Relaxed structures: P-3m1 ZrS2(0001) on Fm-3m Rb2S(111)

9 cells of ZrS2(0001) on 4 of Rb2S(111), with [1-210] along [10-1]; the film is strained by −1.1% and −1.1% in the plane and +1.0% along its normal. The learned potential PET-MAD placed the film on the substrate, for up to three pairs of terminations. DFT then relaxed up to 6 Å on each side of the interface, with the rest of the substrate held and the rest of the film rigid, and the same atoms of each slab alone.

The interface (40 Rb, 92 S and 36 Zr atoms), relaxed in r2SCAN+rVV10:
168
Lattice="10.9133 0 0 -5.4566 9.4512 0 0 0 57.6" pbc="T T F"
Rb 2.728 1.582 6.865
Rb 8.185 1.582 6.865
Rb 0 6.307 6.865
Rb 5.457 6.307 6.865
S 0.002 3.163 8.03
S 5.458 3.163 8.03
S -2.727 7.889 8.03
S 2.73 7.889 8.03
Rb 0.002 0.004 9.188
Rb 5.458 0.004 9.188
Rb -2.727 4.73 9.188
Rb 2.73 4.73 9.188
Rb 0 3.15 11.411
Rb 5.457 3.15 11.411
Rb -2.728 7.876 11.411
Rb 2.728 7.876 11.411
S 0 0 12.525
S 5.457 0 12.525
S -2.728 4.726 12.525
S 2.728 4.726 12.525
Rb 2.728 1.575 13.638
Rb 8.185 1.575 13.638
Rb 0 6.301 13.638
Rb 5.457 6.301 13.638
Rb 0 0 15.866
Rb 5.457 0 15.866
Rb -2.728 4.726 15.866
Rb 2.728 4.726 15.866
S 2.728 1.575 16.98
S 8.185 1.575 16.98
S 0 6.301 16.98
S 5.457 6.301 16.98
Rb 0 3.15 18.094
Rb 5.457 3.15 18.094
Rb -2.728 7.876 18.094
Rb 2.728 7.876 18.094
Rb 2.728 1.575 20.321
Rb 8.185 1.575 20.321
Rb 0 6.301 20.321
Rb 5.457 6.301 20.321
S 0 3.15 21.435
S 5.457 3.15 21.435
S -2.728 7.876 21.435
S 2.728 7.876 21.435
Rb 0.008 0.004 22.582
Rb 5.454 0.001 22.574
Rb -2.724 4.725 22.591
Rb 2.73 4.72 22.591
Rb 2.753 7.858 24.826
Rb 0.042 3.166 24.882
Rb 5.465 3.173 24.868
Rb -2.711 7.867 24.867
S 0.018 9.45 25.837
S -2.704 4.734 25.871
S 2.756 4.737 25.887
S -5.431 9.447 25.853
Rb 8.191 1.532 27.088
Rb 2.776 1.556 27.306
Rb 5.433 6.342 27.321
Rb 0.074 6.366 27.301
S 1.036 1.911 30.225
S 4.7 1.909 30.21
S -0.789 5.045 30.242
S 6.534 5.048 30.233
S 2.869 5.058 30.186
S -2.585 8.216 30.19
S 1.048 8.229 30.199
S 4.695 8.233 30.206
S 8.332 1.929 30.282
Zr 2.868 0.865 31.696
Zr 6.5 0.86 31.724
Zr 10.147 0.859 31.738
Zr 1.058 4.022 31.701
Zr 4.679 4.021 31.688
Zr -0.769 7.168 31.692
Zr 2.868 7.16 31.672
Zr 6.504 7.167 31.69
Zr 8.323 4.021 31.771
S 1.044 6.13 33.143
S 4.673 6.126 33.14
S -0.758 2.972 33.181
S 2.862 2.97 33.15
S 6.471 2.97 33.173
S -2.599 6.148 33.168
S -4.404 9.264 33.161
S -0.789 9.267 33.157
S 2.855 9.252 33.16
S 1.033 1.921 36.122
S 4.67 1.921 36.122
S 8.308 1.921 36.122
S -0.786 5.072 36.122
S 2.852 5.072 36.122
S 6.489 5.072 36.122
S -2.605 8.222 36.122
S 1.033 8.222 36.122
S 4.67 8.222 36.122
Zr 2.852 0.871 37.582
Zr 6.489 0.871 37.582
Zr 10.127 0.871 37.582
Zr 1.033 4.021 37.582
Zr 4.67 4.021 37.582
Zr 8.308 4.021 37.582
Zr -0.786 7.172 37.582
Zr 2.852 7.172 37.582
Zr 6.489 7.172 37.582
S -0.786 2.972 39.042
S 2.852 2.972 39.042
S 6.489 2.972 39.042
S -2.605 6.122 39.042
S 1.033 6.122 39.042
S 4.67 6.122 39.042
S -4.424 9.272 39.042
S -0.786 9.272 39.042
S 2.852 9.272 39.042
S 1.033 1.921 42.04
S 4.67 1.921 42.04
S 8.308 1.921 42.04
S -0.786 5.072 42.04
S 2.852 5.072 42.04
S 6.489 5.072 42.04
S -2.605 8.222 42.04
S 1.033 8.222 42.04
S 4.67 8.222 42.04
Zr 2.852 0.871 43.5
Zr 6.489 0.871 43.5
Zr 10.127 0.871 43.5
Zr 1.033 4.021 43.5
Zr 4.67 4.021 43.5
Zr 8.308 4.021 43.5
Zr -0.786 7.172 43.5
Zr 2.852 7.172 43.5
Zr 6.489 7.172 43.5
S -0.786 2.972 44.959
S 2.852 2.972 44.959
S 6.489 2.972 44.959
S -2.605 6.122 44.959
S 1.033 6.122 44.959
S 4.67 6.122 44.959
S -4.424 9.272 44.959
S -0.786 9.272 44.959
S 2.852 9.272 44.959
S 1.036 1.919 47.874
S 4.674 1.919 47.874
S 8.311 1.919 47.874
S -0.783 5.069 47.874
S 2.855 5.069 47.874
S 6.493 5.069 47.874
S -2.602 8.22 47.874
S 1.036 8.22 47.874
S 4.674 8.22 47.874
Zr 2.86 0.862 49.326
Zr 6.498 0.862 49.326
Zr 10.136 0.862 49.326
Zr 1.041 4.012 49.326
Zr 4.679 4.012 49.326
Zr 8.317 4.012 49.326
Zr -0.777 7.162 49.326
Zr 2.86 7.162 49.326
Zr 6.498 7.162 49.326
S -0.78 2.967 50.784
S 2.857 2.967 50.784
S 6.495 2.967 50.784
S -2.599 6.117 50.784
S 1.038 6.117 50.784
S 4.676 6.117 50.784
S -4.418 9.268 50.784
S -0.78 9.268 50.784
S 2.857 9.268 50.784

The strained slab of P-3m1 ZrS2(0001) alone (72 S and 36 Zr atoms), relaxed in r2SCAN+rVV10:
108
Lattice="10.9133 0 0 -5.4566 9.4512 0 0 0 33.6" pbc="T T F"
S 1.05 1.908 6.551
S 4.689 1.907 6.551
S 8.325 1.907 6.551
S -0.768 5.058 6.551
S 2.869 5.057 6.552
S 6.506 5.058 6.552
S -2.587 8.208 6.551
S 1.049 8.208 6.551
S 4.689 8.208 6.552
Zr 2.868 0.853 8.008
Zr 6.505 0.853 8.011
Zr 10.143 0.854 8.011
Zr 1.048 4.004 8.012
Zr 4.686 4.003 8.012
Zr 8.324 4.004 8.009
Zr -0.77 7.154 8.011
Zr 2.867 7.155 8.009
Zr 6.506 7.154 8.012
S -0.77 2.96 9.466
S 2.869 2.959 9.465
S 6.507 2.96 9.464
S -2.587 6.11 9.466
S 1.05 6.111 9.465
S 4.687 6.111 9.465
S -4.407 9.262 9.465
S -0.77 9.261 9.464
S 2.869 9.26 9.465
S 1.052 1.915 12.387
S 4.69 1.915 12.387
S 8.327 1.915 12.387
S -0.767 5.065 12.387
S 2.871 5.065 12.387
S 6.508 5.065 12.387
S -2.586 8.216 12.387
S 1.052 8.216 12.387
S 4.69 8.216 12.387
Zr 2.871 0.865 13.847
Zr 6.508 0.865 13.847
Zr 10.146 0.865 13.847
Zr 1.052 4.015 13.847
Zr 4.69 4.015 13.847
Zr 8.327 4.015 13.847
Zr -0.767 7.165 13.847
Zr 2.871 7.165 13.847
Zr 6.508 7.165 13.847
S -0.767 2.965 15.307
S 2.871 2.965 15.307
S 6.508 2.965 15.307
S -2.586 6.115 15.307
S 1.052 6.115 15.307
S 4.69 6.115 15.307
S -4.405 9.266 15.307
S -0.767 9.266 15.307
S 2.871 9.266 15.307
S 1.052 1.915 18.305
S 4.69 1.915 18.305
S 8.327 1.915 18.305
S -0.767 5.065 18.305
S 2.871 5.065 18.305
S 6.508 5.065 18.305
S -2.586 8.216 18.305
S 1.052 8.216 18.305
S 4.69 8.216 18.305
Zr 2.871 0.865 19.765
Zr 6.508 0.865 19.765
Zr 10.146 0.865 19.765
Zr 1.052 4.015 19.765
Zr 4.69 4.015 19.765
Zr 8.327 4.015 19.765
Zr -0.767 7.165 19.765
Zr 2.871 7.165 19.765
Zr 6.508 7.165 19.765
S -0.767 2.965 21.225
S 2.871 2.965 21.225
S 6.508 2.965 21.225
S -2.586 6.115 21.225
S 1.052 6.115 21.225
S 4.69 6.115 21.225
S -4.405 9.266 21.225
S -0.767 9.266 21.225
S 2.871 9.266 21.225
S 1.055 1.912 24.139
S 4.693 1.912 24.139
S 8.331 1.912 24.139
S -0.764 5.063 24.139
S 2.874 5.063 24.139
S 6.512 5.063 24.139
S -2.583 8.213 24.139
S 1.055 8.213 24.139
S 4.693 8.213 24.139
Zr 2.88 0.855 25.591
Zr 6.517 0.855 25.591
Zr 10.155 0.855 25.591
Zr 1.061 4.005 25.591
Zr 4.698 4.005 25.591
Zr 8.336 4.005 25.591
Zr -0.758 7.156 25.591
Zr 2.88 7.156 25.591
Zr 6.517 7.156 25.591
S -0.761 2.96 27.049
S 2.876 2.96 27.049
S 6.514 2.96 27.049
S -2.58 6.111 27.049
S 1.058 6.111 27.049
S 4.695 6.111 27.049
S -4.399 9.261 27.049
S -0.761 9.261 27.049
S 2.876 9.261 27.049
